Relaxed structures from a DFT study of interstitial In inside the layer in free-standing monolayer InSe

They can include metastable forms and reference structures, such as a clean host or a free molecule. Learned potentials proposed many of the starting structures, and made any amorphous part.

A slab (In73Se72, net moment 1 μB), relaxed in r2SCAN+rVV10:
145
Lattice="24.0428 0 0 -12.0214 20.8217 0 0 0 21" pbc="T T F"
Se 7.924 16.144 7.71
Se 12.146 16.093 7.688
Se 9.99 19.825 7.694
Se 3.997 2.309 7.807
Se 8.008 2.311 7.811
Se 12.019 2.315 7.816
Se 16.031 2.34 7.83
Se -0.008 2.354 7.828
Se 20.029 2.362 7.796
Se -1.999 5.801 7.835
Se 2.007 5.795 7.805
Se 6.007 5.775 7.811
Se 10.017 5.781 7.815
Se 14.025 5.784 7.809
Se 18.04 5.8 7.826
Se 4.011 9.249 7.812
Se 8.011 9.243 7.809
Se 12.043 9.244 7.824
Se -3.994 9.262 7.822
Se 0.008 9.263 7.811
Se 16.048 9.251 7.822
Se -5.993 12.719 7.831
Se -1.992 12.727 7.81
Se 2.009 12.728 7.815
Se 5.986 12.699 7.76
Se 10.056 12.699 7.842
Se 14.064 12.693 7.791
Se -7.985 16.17 7.823
Se -3.996 16.194 7.806
Se -0.002 16.202 7.813
Se 3.972 16.188 7.762
Se -10.029 19.66 7.793
Se -6.02 19.66 7.808
Se -2.013 19.668 7.812
Se 1.992 19.669 7.813
Se 6.006 19.715 7.847
In 10.052 17.369 8.662
In 8.008 13.848 9.045
In 5.978 17.366 9.046
In -0.002 0.02 9.064
In 12.009 0.001 9.09
In 15.995 0.025 9.099
In 20.01 0.06 9.147
In 2.01 3.489 9.091
In 6.001 3.461 9.086
In 10.011 3.467 9.088
In 14.016 3.48 9.096
In 18.043 3.49 9.104
In 22.018 3.487 9.109
In 4.009 6.939 9.088
In 8.008 6.931 9.087
In 12.024 6.93 9.093
In 16.025 6.939 9.089
In -4.003 6.956 9.106
In 0.014 6.955 9.092
In -5.996 10.407 9.103
In -1.99 10.419 9.093
In 2.013 10.414 9.085
In 6.011 10.416 9.08
In 10.023 10.372 9.093
In 14.047 10.407 9.097
In 12.061 13.831 9.138
In -3.989 13.887 9.09
In 0.008 13.888 9.085
In 4.025 13.891 9.066
In 16.033 13.856 9.102
In -10.002 17.341 9.06
In -5.993 17.349 9.089
In -2.004 17.355 9.089
In 2.008 17.35 9.083
In -8.027 20.816 9.081
In -4.021 20.819 9.087
In 10.305 15.803 11.127
In 8.821 18.377 11.127
In 7.957 13.778 11.829
In 13.993 17.3 11.847
In 5.895 17.355 11.83
In 11.999 0.001 11.875
In 15.98 0.033 11.878
In 23.982 0 11.85
In -2.005 3.527 11.901
In 2.003 3.48 11.873
In 5.993 3.451 11.871
In 10.004 3.462 11.873
In 14.008 3.479 11.88
In 18.007 3.55 11.893
In 4.008 6.932 11.872
In 8.004 6.92 11.872
In 12.02 6.922 11.878
In 16.023 6.938 11.87
In -3.998 6.967 11.891
In 0.026 6.969 11.876
In 14.081 10.347 11.886
In -5.984 10.406 11.888
In -1.981 10.424 11.879
In 2.02 10.419 11.868
In 6.009 10.4 11.871
In 10.023 10.353 11.872
In -7.966 13.852 11.894
In -3.97 13.889 11.873
In 0.015 13.891 11.868
In 4.02 13.888 11.862
In -6.004 17.345 11.871
In -2.01 17.357 11.873
In 1.994 17.355 11.874
In -8.056 20.798 11.867
In -4.033 20.816 11.872
In 19.949 0.338 11.98
In 12.27 13.637 11.97
Se 8.083 16.233 12.926
Se -0.004 2.322 13.13
Se 3.989 2.292 13.144
Se 8 2.306 13.148
Se 6.003 5.764 13.149
Se 4.011 9.246 13.147
Se 2.02 12.734 13.138
Se 10.04 12.681 13.104
Se 12.076 16.051 13.119
Se -8.011 16.186 13.126
Se -0.005 16.202 13.148
Se -10.077 19.63 13.106
Se -6.039 19.659 13.143
Se 5.984 19.705 13.109
Se 9.921 19.783 13.125
Se 12.009 2.312 13.153
Se 16.02 2.343 13.157
Se -1.977 5.84 13.165
Se 2.009 5.788 13.158
Se 10.011 5.774 13.151
Se 14.024 5.785 13.162
Se 18.024 5.842 13.174
Se 8.004 9.231 13.151
Se 12.042 9.233 13.153
Se 16.075 9.22 13.172
Se -3.976 9.273 13.169
Se 0.023 9.276 13.157
Se -5.951 12.72 13.161
Se -1.974 12.734 13.157
Se 5.982 12.697 13.189
Se -4.002 16.197 13.156
Se 3.972 16.182 13.19
Se -2.025 19.668 13.15
Se 1.978 19.667 13.156
Se 20.005 2.561 13.312
Se 14.223 12.574 13.302

A slab (In73Se72, net moment 1 μB), relaxed in r2SCAN+rVV10:
145
Lattice="24.0428 0 0 -12.0214 20.8217 0 0 0 21" pbc="T T F"
Se -2.002 5.939 7.685
Se -9.878 19.587 7.692
Se 5.876 19.589 7.687
Se 4.033 2.295 7.803
Se 8.025 2.318 7.796
Se 12.015 2.318 7.795
Se 16.008 2.299 7.8
Se 2.004 5.815 7.797
Se 6.011 5.784 7.806
Se 10.019 5.789 7.798
Se 14.028 5.785 7.804
Se 18.037 5.812 7.799
Se -4.013 9.286 7.806
Se 0.011 9.286 7.806
Se 4.016 9.262 7.795
Se 8.019 9.254 7.798
Se 12.021 9.254 7.797
Se 16.025 9.262 7.794
Se -6.002 12.729 7.785
Se -2.001 12.735 7.795
Se 2 12.729 7.786
Se 6.01 12.717 7.794
Se 10.021 12.728 7.805
Se 14.03 12.718 7.795
Se -7.988 16.174 7.81
Se -3.996 16.192 7.796
Se -0.006 16.192 7.795
Se 3.986 16.173 7.806
Se 7.989 16.183 7.795
Se 12.053 16.185 7.799
Se -5.976 19.658 7.81
Se -2.001 19.66 7.788
Se 1.974 19.659 7.806
Se 0.025 2.333 7.874
Se 20.016 2.328 7.877
Se 10.016 19.636 7.871
In -2.003 3.684 8.998
In -11.836 20.716 8.988
In 7.833 20.718 8.994
In 8.041 0.009 9.076
In 12.001 0.009 9.075
In 2.063 3.507 9.071
In 6.029 3.471 9.08
In 10.02 3.48 9.077
In 14.011 3.472 9.078
In 17.978 3.504 9.075
In 8.018 6.943 9.077
In 12.021 6.944 9.076
In -4.007 6.978 9.073
In 0.003 6.978 9.072
In 4.016 6.957 9.079
In 16.023 6.956 9.077
In -2.001 10.432 9.078
In 2.023 10.428 9.075
In 6.019 10.409 9.077
In 10.02 10.41 9.076
In 14.021 10.409 9.076
In 18.018 10.429 9.074
In -4.005 13.882 9.074
In 0.003 13.882 9.074
In 4.003 13.859 9.074
In 8.007 13.87 9.077
In 12.034 13.869 9.079
In 16.038 13.858 9.075
In -9.983 17.33 9.08
In -5.989 17.343 9.081
In 1.987 17.343 9.078
In 5.981 17.331 9.073
In 10.019 17.283 9.069
In -2.001 17.354 9.075
In -7.976 20.805 9.082
In 3.975 20.807 9.075
In 22.061 1.145 10.658
In 2.058 3.501 11.844
In 17.981 3.503 11.849
In 10.022 17.294 11.843
In 8.05 0.01 11.86
In 11.996 0.01 11.859
In 6.027 3.471 11.868
In 10.02 3.481 11.864
In 14.012 3.472 11.865
In -2.011 3.823 11.912
In 8.018 6.944 11.864
In 12.021 6.945 11.863
In -4.018 7 11.873
In 0.013 6.999 11.873
In 4.014 6.954 11.866
In 16.024 6.955 11.865
In -2.001 10.437 11.862
In 2.027 10.433 11.858
In 6.02 10.409 11.863
In 10.02 10.411 11.863
In 14.02 10.409 11.862
In 18.014 10.432 11.857
In 16.042 13.85 11.858
In -4.004 13.881 11.861
In 0.003 13.882 11.861
In 4.002 13.854 11.858
In 8.009 13.874 11.864
In 12.032 13.873 11.866
In -9.965 17.309 11.881
In -5.982 17.339 11.865
In 1.984 17.34 11.863
In 5.967 17.312 11.873
In -1.999 17.353 11.862
In -11.684 20.63 11.913
In 7.702 20.653 11.907
In -7.947 20.801 11.882
In 3.948 20.806 11.875
Se -0.008 2.303 12.975
Se 20.041 2.311 12.995
Se 10.023 19.683 12.971
Se 4.022 2.302 13.141
Se 8.026 2.317 13.146
Se 12.015 2.317 13.144
Se 16.015 2.303 13.14
Se 1.999 5.801 13.139
Se 6.012 5.786 13.138
Se 10.02 5.79 13.142
Se 14.027 5.786 13.137
Se 18.038 5.805 13.14
Se -4.019 9.303 13.139
Se 0.018 9.302 13.138
Se 4.015 9.263 13.144
Se 8.019 9.255 13.142
Se 12.02 9.255 13.142
Se 16.025 9.264 13.143
Se -2 12.738 13.144
Se 2 12.729 13.149
Se 6.01 12.719 13.143
Se 10.02 12.728 13.136
Se 14.031 12.718 13.144
Se -7.972 16.153 13.141
Se -3.99 16.187 13.146
Se -0.008 16.188 13.145
Se 3.975 16.159 13.139
Se 8 16.195 13.138
Se 12.041 16.193 13.141
Se -5.95 19.653 13.144
Se 1.956 19.654 13.141
Se -6 12.727 13.15
Se -1.998 19.659 13.151
Se -2.002 6.005 13.298
Se -9.805 19.545 13.315
Se 5.819 19.556 13.296

A slab (In73Se72, charge +1), relaxed in r2SCAN+rVV10:
145
Lattice="24.0428 0 0 -12.0214 20.8217 0 0 0 21" pbc="T T F"
Se -2.001 5.915 7.7
Se -9.9 19.601 7.702
Se 5.897 19.6 7.7
Se 4.035 2.297 7.797
Se 8.025 2.317 7.799
Se 12.015 2.317 7.799
Se 16.006 2.297 7.794
Se 2.003 5.815 7.795
Se 6.012 5.784 7.809
Se 10.02 5.788 7.805
Se 14.029 5.785 7.808
Se 18.037 5.815 7.794
Se -4.011 9.281 7.812
Se 0.009 9.282 7.811
Se 4.016 9.261 7.8
Se 8.019 9.254 7.804
Se 12.021 9.254 7.804
Se 16.025 9.262 7.8
Se -6.003 12.728 7.792
Se -2.001 12.733 7.801
Se 2.001 12.728 7.792
Se 6.011 12.718 7.8
Se 10.021 12.728 7.81
Se 14.03 12.718 7.8
Se -7.991 16.177 7.812
Se -3.997 16.191 7.801
Se -0.004 16.191 7.801
Se 3.99 16.177 7.81
Se 7.989 16.184 7.795
Se 12.052 16.183 7.796
Se -5.981 19.658 7.81
Se -2.001 19.66 7.792
Se 1.979 19.658 7.809
Se 0.023 2.327 7.866
Se 20.018 2.327 7.863
Se 10.02 19.642 7.863
In -2.002 3.66 8.989
In -11.856 20.728 8.987
In 7.853 20.73 8.984
In 8.039 0.008 9.079
In 12.002 0.008 9.078
In 2.069 3.509 9.062
In 6.031 3.473 9.082
In 10.02 3.479 9.083
In 14.01 3.472 9.08
In 17.972 3.508 9.06
In 8.02 6.944 9.083
In 12.021 6.944 9.083
In -4.01 6.976 9.077
In 0.008 6.977 9.077
In 4.018 6.957 9.082
In 16.022 6.957 9.081
In -2.001 10.432 9.085
In 2.023 10.428 9.079
In 6.02 10.409 9.083
In 10.02 10.409 9.083
In 14.021 10.408 9.083
In 18.018 10.428 9.079
In -4.005 13.881 9.081
In 0.003 13.882 9.081
In 4.004 13.86 9.079
In 8.008 13.868 9.081
In 12.033 13.867 9.082
In 16.037 13.859 9.079
In -9.986 17.329 9.078
In -5.989 17.342 9.085
In 1.988 17.343 9.084
In 5.985 17.329 9.077
In 10.02 17.279 9.062
In -2.001 17.353 9.081
In -7.976 20.809 9.079
In 3.974 20.81 9.077
In 22.044 1.156 10.707
In 2.06 3.502 11.833
In 17.983 3.503 11.831
In 10.022 17.293 11.833
In 8.048 0.01 11.862
In 11.995 0.01 11.861
In 6.027 3.472 11.869
In 10.021 3.48 11.869
In 14.015 3.472 11.867
In -2.001 3.86 11.877
In 8.019 6.944 11.87
In 12.022 6.944 11.869
In -4.022 7.004 11.875
In 0.019 7.005 11.876
In 4.016 6.952 11.869
In 16.025 6.953 11.867
In -2.001 10.438 11.868
In 2.028 10.434 11.862
In 6.021 10.408 11.869
In 10.021 10.409 11.87
In 14.02 10.408 11.869
In 18.013 10.433 11.862
In -4.005 13.881 11.867
In 0.003 13.882 11.867
In 4.002 13.853 11.862
In 8.012 13.873 11.868
In 12.03 13.872 11.869
In 16.039 13.851 11.862
In -9.968 17.304 11.877
In -5.984 17.339 11.868
In 1.984 17.34 11.867
In 5.967 17.305 11.876
In -2 17.353 11.867
In -11.677 20.626 11.877
In 7.676 20.628 11.872
In -7.944 20.805 11.877
In 3.944 20.807 11.875
Se -0.028 2.295 12.944
Se 20.069 2.296 12.945
Se 10.021 19.706 12.942
Se 4.012 2.303 13.139
Se 8.022 2.316 13.148
Se 12.02 2.316 13.147
Se 16.03 2.304 13.137
Se 1.997 5.792 13.14
Se 6.01 5.783 13.143
Se 10.021 5.788 13.149
Se 14.031 5.783 13.141
Se 18.044 5.793 13.138
Se -4.02 9.3 13.144
Se 0.018 9.301 13.145
Se 4.013 9.259 13.148
Se 8.019 9.254 13.149
Se 12.022 9.254 13.149
Se 16.028 9.259 13.147
Se 6.012 12.722 13.148
Se 10.02 12.73 13.142
Se 14.029 12.721 13.148
Se -7.978 16.158 13.145
Se 3.978 16.16 13.145
Se 8.007 16.201 13.139
Se 12.035 16.2 13.14
Se -5.958 19.655 13.146
Se 1.959 19.656 13.145
Se -6.003 12.727 13.155
Se -2.001 12.737 13.15
Se 2.002 12.728 13.155
Se -3.993 16.189 13.15
Se -0.007 16.19 13.15
Se -2 19.661 13.154
Se -2.001 5.997 13.299
Se -9.828 19.558 13.3
Se 5.828 19.56 13.297

A slab (In73Se72, charge +1), relaxed in r2SCAN+rVV10:
145
Lattice="24.0428 0 0 -12.0214 20.8217 0 0 0 21" pbc="T T F"
Se -2.001 5.969 7.702
Se -9.856 19.575 7.704
Se 5.852 19.574 7.701
Se 4.022 2.302 7.835
Se 8.024 2.316 7.832
Se 12.018 2.316 7.832
Se 16.021 2.302 7.836
Se 2.001 5.802 7.836
Se 6.011 5.784 7.839
Se 10.021 5.788 7.832
Se 14.03 5.784 7.839
Se 18.041 5.801 7.836
Se -4.017 9.294 7.838
Se 0.014 9.294 7.838
Se 4.014 9.261 7.831
Se 8.02 9.254 7.832
Se 12.022 9.254 7.833
Se 16.027 9.26 7.831
Se -6.004 12.728 7.824
Se -2.001 12.736 7.83
Se 2.001 12.728 7.824
Se 6.011 12.72 7.832
Se 10.021 12.728 7.839
Se 14.03 12.719 7.832
Se -7.984 16.166 7.837
Se -3.995 16.19 7.831
Se -0.007 16.191 7.831
Se 3.982 16.166 7.837
Se 8 16.192 7.834
Se 12.042 16.192 7.834
Se -5.968 19.657 7.837
Se -2.001 19.661 7.824
Se 1.966 19.657 7.837
Se -0.006 2.31 7.99
Se 20.047 2.311 7.984
Se 10.021 19.677 7.988
In 8.044 0.009 9.115
In 11.997 0.009 9.115
In 2.068 3.507 9.13
In 6.029 3.472 9.112
In 10.021 3.48 9.112
In 14.013 3.472 9.112
In 17.976 3.505 9.131
In -2.001 3.785 9.069
In 8.021 6.944 9.112
In 12.021 6.944 9.112
In -4.019 6.995 9.107
In 0.017 6.996 9.106
In 4.018 6.955 9.112
In 16.024 6.955 9.112
In -2.001 10.436 9.113
In 2.026 10.432 9.115
In 6.021 10.408 9.112
In 10.021 10.408 9.112
In 14.02 10.408 9.112
In 18.014 10.431 9.115
In -4.005 13.882 9.112
In 0.003 13.882 9.112
In 4.003 13.855 9.115
In 8.009 13.869 9.113
In 12.032 13.869 9.112
In 16.038 13.855 9.115
In -9.976 17.312 9.106
In -5.987 17.341 9.114
In 1.986 17.341 9.113
In 5.974 17.313 9.105
In 10.021 17.282 9.127
In -2.001 17.353 9.113
In -11.747 20.666 9.071
In 7.745 20.668 9.065
In -7.956 20.809 9.107
In 3.955 20.809 9.107
In 22.042 1.158 10.449
In 8.043 0.009 11.899
In 11.999 0.008 11.899
In 2.071 3.509 11.901
In 6.031 3.472 11.899
In 10.021 3.48 11.898
In 14.012 3.472 11.899
In 17.975 3.507 11.902
In 8.021 6.944 11.898
In 12.021 6.944 11.898
In -4.015 6.988 11.905
In 0.014 6.989 11.904
In 4.019 6.957 11.899
In 16.022 6.956 11.899
In -2.001 10.435 11.897
In 2.025 10.431 11.898
In 6.021 10.408 11.898
In 10.021 10.408 11.898
In 14.021 10.408 11.898
In 18.016 10.43 11.898
In -4.005 13.882 11.899
In 0.003 13.882 11.898
In 4.003 13.857 11.898
In 8.009 13.868 11.899
In 12.032 13.868 11.899
In 16.037 13.857 11.898
In -9.981 17.317 11.904
In -5.988 17.341 11.897
In 1.987 17.342 11.897
In 5.978 17.318 11.904
In 10.02 17.28 11.898
In -2.001 17.353 11.899
In -7.963 20.811 11.905
In 3.962 20.809 11.905
In -2.001 3.735 11.969
In -11.79 20.691 11.97
In 7.786 20.691 11.966
Se 0.009 2.318 13.064
Se 20.035 2.316 13.066
Se 10.019 19.661 13.061
Se 4.03 2.3 13.182
Se 8.025 2.317 13.18
Se 12.017 2.316 13.18
Se 16.013 2.3 13.181
Se 2.003 5.81 13.181
Se 6.012 5.785 13.171
Se 10.021 5.788 13.177
Se 14.03 5.784 13.172
Se 18.039 5.809 13.181
Se -4.014 9.29 13.172
Se 0.012 9.29 13.172
Se 4.015 9.262 13.18
Se 8.019 9.254 13.177
Se 12.022 9.254 13.178
Se 16.026 9.261 13.18
Se -6.003 12.728 13.187
Se -2.001 12.735 13.18
Se 2.001 12.729 13.187
Se 6.011 12.719 13.18
Se 10.021 12.728 13.172
Se 14.03 12.718 13.18
Se -7.987 16.17 13.173
Se -3.996 16.191 13.18
Se -0.006 16.191 13.179
Se 3.985 16.17 13.172
Se 7.995 16.188 13.181
Se 12.046 16.188 13.181
Se -5.972 19.657 13.173
Se -2.001 19.66 13.187
Se 1.971 19.657 13.173
Se -2 5.95 13.299
Se -9.872 19.583 13.297
Se 5.87 19.583 13.299

A slab (In73Se72, charge +1, net moment 2 μB), relaxed in r2SCAN+rVV10:
145
Lattice="24.0428 0 0 -12.0214 20.8217 0 0 0 21" pbc="T T F"
Se -0.002 2.587 7.545
Se -9.836 19.586 7.543
Se 9.805 19.575 7.499
Se 8.013 2.322 7.823
Se 12.019 2.318 7.835
Se 16.024 2.323 7.819
Se 6.012 5.786 7.823
Se 10.017 5.788 7.83
Se 14.021 5.789 7.829
Se 18.026 5.788 7.822
Se -4.009 9.265 7.824
Se -0.002 9.27 7.819
Se 4.005 9.263 7.823
Se 8.009 9.255 7.833
Se 12.02 9.255 7.831
Se 16.03 9.255 7.834
Se -6.005 12.724 7.828
Se -2.005 12.729 7.832
Se 2.001 12.728 7.831
Se 6.002 12.723 7.825
Se 10.012 12.717 7.816
Se 14.027 12.717 7.819
Se -7.984 16.174 7.848
Se -3.995 16.194 7.82
Se -0.003 16.199 7.83
Se 3.988 16.192 7.815
Se 7.98 16.172 7.842
Se -2.004 19.668 7.825
Se 1.995 19.668 7.823
Se 3.996 2.311 7.875
Se 20.044 2.315 7.864
Se -2.017 5.806 7.859
Se 2.012 5.802 7.861
Se 12.022 16.189 7.902
Se -6.009 19.676 7.877
Se 5.993 19.674 7.864
In -0.029 0.099 8.161
In 8.04 0.02 9.113
In 12.018 0.003 9.107
In 15.994 0.02 9.109
In -1.989 3.485 9.097
In 1.983 3.482 9.102
In 6.032 3.487 9.112
In 10.018 3.479 9.108
In 14.021 3.479 9.107
In 18.007 3.487 9.107
In 8.016 6.941 9.107
In 12.019 6.942 9.109
In 16.022 6.942 9.108
In -0.002 6.977 9.111
In 4.032 6.964 9.111
In 20.006 6.966 9.11
In -6.01 10.413 9.109
In -2.006 10.417 9.107
In 2.002 10.417 9.106
In 6.006 10.412 9.107
In 10.015 10.404 9.107
In 14.024 10.404 9.108
In 8.007 13.848 9.109
In 12.018 13.824 9.113
In 16.032 13.848 9.112
In -4.005 13.885 9.108
In -0.002 13.886 9.108
In 4.001 13.885 9.106
In -5.974 17.342 9.116
In 5.969 17.342 9.107
In -9.977 17.375 9.07
In -2.001 17.357 9.108
In 1.996 17.357 9.105
In 9.975 17.385 9.052
In -8.048 20.803 9.107
In 8.038 20.8 9.082
In 12.023 19.418 10.501
In 8.045 0.02 11.892
In 12.021 0.003 11.894
In 16 0.02 11.888
In -1.985 3.481 11.898
In 1.987 3.483 11.903
In 6.033 3.487 11.894
In 10.019 3.479 11.895
In 14.022 3.479 11.894
In 18.009 3.486 11.889
In 8.017 6.942 11.895
In 12.02 6.942 11.894
In 16.023 6.941 11.895
In -0.001 6.976 11.889
In 4.034 6.965 11.891
In 20.008 6.964 11.89
In -6.009 10.412 11.895
In -2.005 10.417 11.894
In 2.003 10.417 11.893
In 6.007 10.413 11.893
In 10.016 10.404 11.895
In 14.025 10.404 11.896
In 8.008 13.847 11.889
In 12.02 13.825 11.889
In 16.034 13.847 11.892
In -4.003 13.884 11.895
In -0.001 13.886 11.892
In 4.002 13.885 11.893
In -5.972 17.341 11.894
In 5.97 17.342 11.884
In -1.999 17.357 11.895
In 1.997 17.357 11.892
In 9.971 17.379 11.931
In -8.041 20.8 11.92
In 8.046 20.803 11.895
In -9.974 17.383 11.951
In 0.022 0.095 12.845
Se 3.997 2.316 13.137
Se 20.046 2.311 13.126
Se -2.015 5.802 13.139
Se 2.013 5.805 13.141
Se 12.016 16.192 13.097
Se -5.996 19.673 13.137
Se 6.005 19.676 13.124
Se 8.016 2.322 13.182
Se 12.021 2.317 13.167
Se 16.027 2.322 13.179
Se 6.013 5.787 13.181
Se 10.018 5.789 13.173
Se 14.022 5.788 13.173
Se 18.028 5.785 13.178
Se -4.007 9.263 13.177
Se -0.001 9.269 13.181
Se 4.006 9.264 13.177
Se 8.01 9.256 13.168
Se 12.02 9.255 13.171
Se 16.031 9.254 13.169
Se -6.004 12.723 13.176
Se -2.003 12.728 13.169
Se 2.002 12.729 13.168
Se 6.002 12.724 13.173
Se 10.012 12.719 13.183
Se 14.027 12.718 13.184
Se -7.981 16.17 13.162
Se -3.991 16.192 13.186
Se 0 16.198 13.17
Se 3.992 16.195 13.181
Se 7.98 16.174 13.152
Se -1.998 19.667 13.178
Se 2 19.668 13.175
Se 0 2.586 13.455
Se -9.809 19.575 13.501
Se 9.829 19.584 13.463

A slab (In73Se72, charge +2, net moment 1 μB), relaxed in HSE06:
145
Lattice="24.2335 0 0 -12.1167 20.9868 0 0 0 21" pbc="T T F"
Se 4.022 2.309 7.813
Se 8.063 2.33 7.846
Se 20.1 2.376 7.829
Se 1.988 5.832 7.814
Se -2.053 6.04 7.76
Se 4.027 9.322 7.85
Se 16.136 9.338 7.847
Se -4.063 9.398 7.818
Se 0.002 9.367 7.841
Se -6.052 12.833 7.822
Se -2.012 12.847 7.831
Se 2.027 12.845 7.842
Se 14.132 12.809 7.847
Se -8.033 16.272 7.82
Se -4.019 16.324 7.831
Se 0.015 16.335 7.843
Se -9.931 19.69 7.753
Se 10.084 19.725 7.824
Se -6.025 19.808 7.841
Se -2.002 19.822 7.838
Se 12.092 2.335 7.865
Se 16.104 2.346 7.853
Se 6.034 5.819 7.862
Se 10.075 5.828 7.869
Se 14.109 5.837 7.869
Se 18.149 5.86 7.873
Se 8.061 9.315 7.871
Se 12.097 9.32 7.868
Se 6.045 12.808 7.87
Se 10.086 12.803 7.869
Se 4.043 16.33 7.857
Se 8.061 16.277 7.852
Se 12.127 16.291 7.867
Se 2.025 19.827 7.855
Se 6.061 19.826 7.94
Se -0.097 2.282 8.197
In 21.926 3.833 9.003
In 12.264 20.578 8.988
In 4.11 -0.002 9.093
In 8.111 0.001 9.098
In 12.115 0.003 9.114
In 16.107 0.031 9.132
In 20.225 0.022 9.06
In 6.051 3.487 9.099
In 10.073 3.501 9.121
In 14.084 3.515 9.13
In 18.06 3.539 9.126
In 2.105 3.551 9.111
In 4.023 7 9.1
In 8.059 6.989 9.126
In 12.086 6.997 9.132
In 16.105 7.027 9.12
In 0.03 7.063 9.095
In 20.117 7.122 9.1
In -2.028 10.533 9.091
In 2.032 10.526 9.101
In 6.046 10.477 9.125
In 10.08 10.472 9.133
In 14.114 10.484 9.117
In 18.141 10.527 9.096
In 8.065 13.944 9.131
In 12.115 13.938 9.119
In 16.164 13.95 9.097
In -4.035 13.997 9.09
In 0.006 14.007 9.098
In 4.037 13.994 9.119
In 6.058 17.438 9.133
In 10.074 17.376 9.121
In 14.201 17.364 9.098
In -6.031 17.467 9.092
In -2.006 17.493 9.096
In 2.021 17.494 9.115
In 22.745 1.464 10.509
In 8.124 0.003 11.897
In 12.131 0.006 11.917
In 16.119 0.031 11.925
In 2.115 3.548 11.885
In 6.066 3.49 11.906
In 10.089 3.504 11.922
In 14.095 3.514 11.933
In 18.068 3.532 11.928
In 4.038 7.001 11.908
In 8.075 6.991 11.927
In 12.095 6.994 11.934
In 16.11 7.018 11.921
In 0.038 7.058 11.895
In 20.122 7.112 11.906
In -2.019 10.531 11.89
In 2.048 10.526 11.9
In 6.062 10.477 11.926
In 10.088 10.469 11.935
In 14.116 10.478 11.918
In 18.145 10.521 11.896
In 8.074 13.941 11.934
In 12.117 13.933 11.919
In 16.168 13.945 11.897
In -4.026 13.995 11.892
In 0.02 14.006 11.897
In 4.054 13.994 11.922
In 6.069 17.436 11.925
In 10.077 17.372 11.922
In 14.205 17.36 11.903
In -6.022 17.465 11.891
In -1.993 17.493 11.896
In 2.037 17.495 11.915
In -7.998 20.984 11.893
In 20.231 0.021 11.984
In 21.933 3.824 12.035
In 12.267 20.577 12.033
Se -0.082 2.278 12.816
Se 0.01 9.365 13.142
Se -6.016 19.805 13.142
Se 6.072 19.825 13.116
Se 4.033 2.306 13.179
Se 8.069 2.323 13.166
Se 12.099 2.33 13.184
Se 16.114 2.343 13.21
Se 20.112 2.372 13.221
Se 1.996 5.83 13.179
Se 6.038 5.814 13.161
Se 10.082 5.823 13.191
Se 14.121 5.836 13.192
Se 18.163 5.861 13.163
Se -2.04 6.045 13.247
Se 4.03 9.318 13.17
Se 8.068 9.312 13.193
Se 12.109 9.319 13.193
Se 16.151 9.339 13.173
Se -4.053 9.398 13.169
Se -6.041 12.831 13.162
Se -2.004 12.845 13.152
Se 2.03 12.84 13.169
Se 6.051 12.805 13.189
Se 10.099 12.803 13.193
Se 14.147 12.809 13.173
Se -8.02 16.27 13.169
Se -4.011 16.322 13.152
Se 0.02 16.331 13.16
Se 4.049 16.327 13.189
Se 8.071 16.277 13.207
Se 12.142 16.291 13.159
Se -9.915 19.688 13.244
Se 10.096 19.724 13.211
Se -1.997 19.817 13.165
Se 2.031 19.822 13.187
